Relaxed crystal structures

Mn5O8 (Pmn21), relaxed in r2SCAN+U:
{"group": "Pmn2_1", "cell": {"a": 5.798, "b": 4.949, "c": 9.63}, "sites": [["Mn", "2a", 0, 0.1882, 0], ["Mn", "4b", 0.259, 0.6819, -0.0031], ["Mn", "2a", 0, 0.8112, 0.6847], ["Mn", "2a", 0, 0.8114, 0.2787], ["O", "4b", 0.2197, 0.9932, 0.1138], ["O", "2a", 0, 0.5182, 0.1036], ["O", "2a", 0, 0.438, 0.606], ["O", "4b", 0.2367, 0.358, 0.8973], ["O", "2a", 0, 0.852, 0.8959], ["O", "2a", 0, 0.1737, 0.3914]]}

Mn5O8 (P63mc), relaxed in r2SCAN+U:
{"group": "P6_3mc", "cell": {"a": 5.848, "c": 9.446}, "sites": [["Mn", "6c", 0.1639, 0.8361, 0.25], ["Mn", "2b", "1/3", "2/3", 0.9257], ["Mn", "2b", "1/3", "2/3", 0.5359], ["O", "2a", 0, 0, 0.3508], ["O", "2b", "1/3", "2/3", 0.1443], ["O", "6c", 0.4792, 0.5208, 0.3689], ["O", "6c", 0.1619, 0.8381, 0.6503]]}
